Relaxed structures: Fm-3m Al(111) on P63mc MoN(10-11)

12 cells of Al(111) on 2 of MoN(10-11), with [10-1] along [1-210]; the film is strained by +2.8% and +1.9% in the plane and −1.7% along its normal. The learned potential PET-MAD placed the film on the substrate, for up to three pairs of terminations. DFT then relaxed up to 6 Å on each side of the interface, with the rest of the substrate held and the rest of the film rigid, and the same atoms of each slab alone.

The interface (Al72Mo64N64), relaxed in r2SCAN+rVV10:
200
Lattice="5.7333 0 0 0 15.0239 0 0 0 40.32" pbc="T T F"
N 1.433 6.749 6.806
N 4.295 6.746 6.808
N 1.428 14.258 6.808
N 4.3 14.261 6.806
Mo 1.426 1.411 7.239
Mo 4.306 1.41 7.243
Mo 2.861 5.331 7.238
Mo 1.439 8.922 7.243
Mo 4.292 8.923 7.239
Mo 5.727 12.843 7.238
N 1.435 3.567 7.303
N 4.299 3.567 7.302
Mo 0 5.321 7.251
N 1.432 11.079 7.302
N 4.301 11.079 7.303
Mo 2.867 12.833 7.251
N 0.003 0.843 8.692
N 2.862 0.864 8.673
Mo 5.729 2.968 8.746
N 2.869 8.354 8.692
N 5.729 8.376 8.673
Mo 2.862 10.48 8.746
Mo 2.872 2.974 8.752
Mo 0.005 10.486 8.752
Mo 1.398 6.71 8.921
Mo 4.336 6.71 8.922
Mo 1.469 14.222 8.922
Mo 4.265 14.222 8.921
N 2.867 5.147 9.258
N 5.732 5.105 9.313
N 2.866 12.617 9.313
N 0 12.659 9.258
N 4.297 2.624 10.439
N 1.429 2.665 10.429
N 1.431 10.136 10.439
N 4.296 10.177 10.429
Mo 0.034 1.072 10.904
Mo 2.814 1.056 10.885
Mo 1.511 4.782 10.919
Mo 4.218 4.765 10.917
Mo 2.901 8.584 10.904
Mo 5.681 8.568 10.885
Mo 1.351 12.277 10.917
Mo 4.378 12.294 10.919
N 4.296 6.913 11.111
N 1.433 6.95 11.104
N 1.429 14.425 11.111
N 4.3 14.462 11.104
N 0 4.23 12.33
N 2.867 11.742 12.33
N 2.867 4.096 12.446
N 0 11.607 12.446
Mo 1.318 2.552 12.613
Mo 4.416 2.552 12.613
Mo 2.867 6.264 12.563
Mo 1.549 10.064 12.613
Mo 4.184 10.064 12.613
Mo 0 13.776 12.563
Mo 0 6.326 12.687
Mo 2.867 13.838 12.687
N 2.867 1.019 12.949
N 0 8.531 12.949
N 0 0.886 13.067
N 2.867 8.399 13.067
N 1.432 5.869 14.191
N 4.301 5.869 14.191
N 1.435 13.381 14.191
N 4.299 13.381 14.191
Mo 0 4.211 14.55
Mo 2.867 11.723 14.55
Mo 1.549 0.526 14.577
Mo 4.184 0.526 14.577
Mo 2.867 4.326 14.627
Mo 1.318 8.038 14.577
Mo 4.416 8.038 14.577
Mo 0 11.838 14.627
N 1.432 2.661 14.813
N 4.301 2.661 14.813
N 1.435 10.173 14.813
N 4.299 10.173 14.813
N 2.866 7.467 16.064
N 5.728 14.975 16.061
N 0.007 7.369 16.151
N 2.863 14.878 16.153
Mo 2.901 2.029 16.288
Mo 5.696 2.043 16.317
Mo 1.547 5.795 16.32
Mo 4.2 5.793 16.314
Mo 5.721 9.545 16.285
Mo 2.886 9.559 16.316
Mo 1.32 13.308 16.325
Mo 4.402 13.301 16.32
N 0.003 4.252 16.71
N 2.863 11.757 16.722
N 2.877 4.171 16.79
N 5.729 11.68 16.802
N 1.428 1.705 17.863
N 4.303 1.66 17.896
N 1.439 9.222 17.873
N 4.297 9.179 17.89
Mo 0.061 0.081 18.294
Mo 2.814 0.117 18.325
Mo 0.05 7.641 18.321
Mo 2.815 7.61 18.297
Mo 1.368 3.86 18.363
Mo 4.374 3.868 18.363
Mo 1.508 11.365 18.384
Mo 4.218 11.371 18.381
N 1.431 5.978 18.509
N 4.302 6.004 18.519
N 1.44 13.479 18.524
N 4.298 13.508 18.533
N 2.872 3.289 19.815
N 0.005 3.223 19.866
N 2.864 10.726 19.922
N 5.729 10.797 19.873
Mo 1.494 1.558 20.003
Mo 4.242 1.554 20.012
Mo 2.873 5.386 20.012
Mo 5.731 5.387 20.015
Mo 1.365 9.075 20.012
Mo 4.366 9.07 20.01
Mo 2.871 12.891 20.033
Mo 5.728 12.888 20.024
N 0.015 0.07 20.332
N 2.854 7.599 20.326
N 0.004 7.511 20.367
N 2.862 15.018 20.382
Al 2.878 3.106 21.828
Al 5.73 3.092 21.85
Al 2.868 10.625 21.936
Al 5.725 10.623 21.928
Al 2.864 0.416 22.231
Al 5.73 0.405 22.188
Al 0 7.78 22.222
Al 2.871 7.772 22.183
Al 1.437 5.307 22.319
Al 4.3 5.312 22.32
Al 1.429 12.979 22.329
Al 4.301 12.979 22.331
Al 1.422 1.594 24.406
Al 4.293 1.597 24.407
Al 2.861 4.093 24.482
Al 5.729 4.098 24.489
Al 1.43 6.687 24.522
Al 4.293 6.685 24.526
Al 2.86 9.134 24.502
Al 5.726 9.139 24.522
Al 1.425 11.527 24.512
Al 4.295 11.528 24.514
Al 2.859 14.057 24.545
Al 5.726 14.066 24.536
Al 2.86 2.413 26.787
Al 5.726 2.413 26.787
Al 1.426 4.917 26.787
Al 4.293 4.917 26.787
Al 2.86 7.421 26.787
Al 5.726 7.421 26.787
Al 1.426 9.925 26.787
Al 4.293 9.925 26.787
Al 2.86 12.428 26.787
Al 5.726 12.428 26.787
Al 1.426 14.932 26.787
Al 4.293 14.932 26.787
Al 2.86 0.743 29.045
Al 5.726 0.743 29.045
Al 1.426 3.247 29.045
Al 4.293 3.247 29.045
Al 2.86 5.751 29.045
Al 5.726 5.751 29.045
Al 1.426 8.255 29.045
Al 4.293 8.255 29.045
Al 2.86 10.759 29.045
Al 5.726 10.759 29.045
Al 1.426 13.263 29.045
Al 4.293 13.263 29.045
Al 1.428 1.586 31.298
Al 4.295 1.586 31.298
Al 2.861 4.09 31.298
Al 5.728 4.09 31.298
Al 1.428 6.594 31.298
Al 4.295 6.594 31.298
Al 2.861 9.098 31.298
Al 5.728 9.098 31.298
Al 1.428 11.602 31.298
Al 4.295 11.602 31.298
Al 2.861 14.106 31.298
Al 5.728 14.106 31.298
Al 2.857 2.427 33.584
Al 5.724 2.427 33.584
Al 1.424 4.931 33.584
Al 4.29 4.931 33.584
Al 2.857 7.435 33.584
Al 5.724 7.435 33.584
Al 1.424 9.939 33.584
Al 4.29 9.939 33.584
Al 2.857 12.443 33.584
Al 5.724 12.443 33.584
Al 1.424 14.947 33.584
Al 4.29 14.947 33.584

The strained slab of Fm-3m Al(111) alone (Al72), relaxed in r2SCAN+rVV10:
72
Lattice="5.7333 0 0 0 15.0239 0 0 0 25.6" pbc="T T F"
Al 2.851 0.666 7.095
Al 5.718 0.666 7.095
Al 1.418 3.17 7.095
Al 4.284 3.17 7.095
Al 2.851 5.674 7.095
Al 5.718 5.674 7.095
Al 1.418 8.178 7.095
Al 4.284 8.178 7.095
Al 2.851 10.682 7.095
Al 5.718 10.682 7.095
Al 1.418 13.186 7.095
Al 4.284 13.186 7.095
Al 1.417 1.507 9.386
Al 4.284 1.507 9.386
Al 2.85 4.011 9.386
Al 5.717 4.011 9.386
Al 1.417 6.515 9.386
Al 4.284 6.515 9.386
Al 2.85 9.019 9.386
Al 5.717 9.019 9.386
Al 1.417 11.523 9.386
Al 4.284 11.523 9.386
Al 2.85 14.027 9.386
Al 5.717 14.027 9.386
Al 2.851 2.347 11.671
Al 5.718 2.347 11.671
Al 1.418 4.851 11.671
Al 4.284 4.851 11.671
Al 2.851 7.355 11.671
Al 5.718 7.355 11.671
Al 1.418 9.859 11.671
Al 4.284 9.859 11.671
Al 2.851 12.363 11.671
Al 5.718 12.363 11.671
Al 1.418 14.867 11.671
Al 4.284 14.867 11.671
Al 2.851 0.678 13.928
Al 5.718 0.678 13.928
Al 1.418 3.182 13.928
Al 4.284 3.182 13.928
Al 2.851 5.686 13.928
Al 5.718 5.686 13.928
Al 1.418 8.19 13.928
Al 4.284 8.19 13.928
Al 2.851 10.694 13.928
Al 5.718 10.694 13.928
Al 1.418 13.198 13.928
Al 4.284 13.198 13.928
Al 1.419 1.52 16.182
Al 4.286 1.52 16.182
Al 2.852 4.024 16.182
Al 5.719 4.024 16.182
Al 1.419 6.528 16.182
Al 4.286 6.528 16.182
Al 2.852 9.032 16.182
Al 5.719 9.032 16.182
Al 1.419 11.536 16.182
Al 4.286 11.536 16.182
Al 2.852 14.04 16.182
Al 5.719 14.04 16.182
Al 2.849 2.361 18.468
Al 5.715 2.361 18.468
Al 1.415 4.865 18.468
Al 4.282 4.865 18.468
Al 2.849 7.369 18.468
Al 5.715 7.369 18.468
Al 1.415 9.873 18.468
Al 4.282 9.873 18.468
Al 2.849 12.377 18.468
Al 5.715 12.377 18.468
Al 1.415 14.881 18.468
Al 4.282 14.881 18.468
